Relaxed structures: Fm-3m TaC(100) on Pm-3m TiRu(110)

4 cells of TaC(100) on 3 of TiRu(110), with [001] along [1-10]; the film is strained by +3.1% and −2.8% in the plane and +0.2% along its normal. The learned potential PET-MAD placed the film on the substrate, for up to three pairs of terminations. DFT then relaxed up to 6 Å on each side of the interface, with the rest of the substrate held and the rest of the film rigid, and the same atoms of each slab alone.

The interface (24 C, 18 Ru, 24 Ta and 18 Ti atoms), relaxed in r2SCAN+rVV10:
84
Lattice="0 4.3326 0 -9.1908 0 0 0 0 38.4" pbc="T T F"
Ti -9.185 2.167 7.07
Ti -6.122 2.167 7.07
Ti -3.058 2.167 7.07
Ru -7.65 4.33 7.237
Ru -4.587 4.33 7.237
Ru -1.523 4.33 7.237
Ti -9.187 4.332 9.198
Ti -6.123 4.332 9.198
Ti -3.059 4.332 9.198
Ru -7.656 2.165 9.265
Ru -4.593 2.165 9.265
Ru -1.529 2.165 9.265
Ti -6.129 2.166 11.41
Ti -3.065 2.166 11.41
Ti -0.002 2.166 11.41
Ru -7.658 4.332 11.435
Ru -4.594 4.332 11.435
Ru -1.531 4.332 11.435
Ru -7.659 2.186 13.548
Ti -6.122 0.01 13.572
Ti -0.006 0.01 13.572
Ru -4.587 2.157 13.58
Ru -1.54 2.157 13.58
Ti -3.064 4.313 13.607
Ru -7.659 0.06 15.679
Ti -6.113 2.2 15.722
Ti -0.014 2.2 15.721
Ti -3.064 2.101 15.809
Ru -4.583 4.306 15.764
Ru -1.545 4.306 15.764
Ru -7.659 2.281 17.709
Ti -9.1 0.133 17.916
Ti -6.219 0.134 17.917
Ru -4.684 2.146 17.922
Ru -1.444 2.147 17.921
Ti -3.064 4.13 18.013
C -7.66 3.553 19.549
C -5.371 1.414 20.031
C -0.758 1.414 20.032
C -3.064 3.679 20.23
Ta -7.661 1.39 20.281
Ta -3.064 1.501 20.339
Ta -5.287 3.575 20.361
Ta -0.842 3.575 20.362
C -7.66 1.444 22.445
Ta -5.449 1.425 22.441
Ta -0.68 1.425 22.441
C -3.065 1.448 22.481
Ta -7.659 3.608 22.525
C -5.352 3.596 22.485
Ta -3.066 3.628 22.475
C -0.776 3.596 22.485
Ta -7.659 1.435 24.652
C -5.368 1.434 24.687
Ta -3.063 1.44 24.673
C -0.765 1.434 24.687
C -7.658 3.603 24.687
Ta -5.34 3.6 24.664
C -3.063 3.606 24.71
Ta -0.792 3.6 24.663
C -7.66 1.438 26.921
Ta -5.362 1.438 26.921
C -3.064 1.438 26.921
Ta -0.767 1.438 26.921
Ta -7.66 3.604 26.921
C -5.362 3.604 26.921
Ta -3.064 3.604 26.921
C -0.767 3.604 26.921
Ta -7.659 1.436 29.092
Ta -3.064 1.436 29.092
Ta -5.362 3.602 29.092
Ta -0.766 3.602 29.092
C -5.363 1.436 29.167
C -0.768 1.436 29.167
C -7.661 3.602 29.167
C -3.066 3.602 29.167
Ta -5.358 1.438 31.223
Ta -0.763 1.438 31.223
Ta -7.656 3.604 31.223
Ta -3.061 3.604 31.223
C -7.656 1.437 31.45
C -3.061 1.437 31.45
C -5.358 3.603 31.45
C -0.763 3.603 31.45

The strained slab of Fm-3m TaC(100) alone (24 C and 24 Ta atoms), relaxed in r2SCAN+rVV10:
48
Lattice="0 4.3326 0 -9.1908 0 0 0 0 25.6" pbc="T T F"
C -5.362 1.346 7.168
C -0.767 1.346 7.168
C -7.66 3.512 7.168
C -3.065 3.512 7.168
Ta -7.66 1.346 7.354
Ta -3.064 1.346 7.354
Ta -5.363 3.512 7.354
Ta -0.766 3.512 7.354
C -7.66 1.346 9.427
C -3.065 1.346 9.427
C -5.361 3.512 9.427
C -0.765 3.512 9.427
Ta -5.362 1.346 9.486
Ta -0.768 1.346 9.486
Ta -7.658 3.512 9.486
Ta -3.064 3.512 9.486
Ta -7.658 1.346 11.643
Ta -3.062 1.346 11.642
Ta -5.364 3.512 11.643
Ta -0.768 3.512 11.643
C -5.363 1.346 11.698
C -0.767 1.346 11.698
C -7.659 3.512 11.698
C -3.063 3.512 11.698
C -7.66 1.346 13.91
Ta -5.362 1.346 13.91
C -3.064 1.346 13.91
Ta -0.767 1.346 13.91
Ta -7.66 3.512 13.91
C -5.362 3.512 13.91
Ta -3.064 3.512 13.91
C -0.767 3.512 13.91
Ta -7.659 1.344 16.081
Ta -3.064 1.344 16.081
Ta -5.362 3.51 16.081
Ta -0.766 3.51 16.081
C -5.363 1.344 16.157
C -0.768 1.344 16.157
C -7.661 3.51 16.157
C -3.066 3.51 16.157
Ta -5.358 1.346 18.213
Ta -0.763 1.346 18.213
Ta -7.656 3.512 18.213
Ta -3.06 3.512 18.213
C -7.656 1.345 18.439
C -3.061 1.345 18.439
C -5.358 3.511 18.439
C -0.763 3.511 18.439
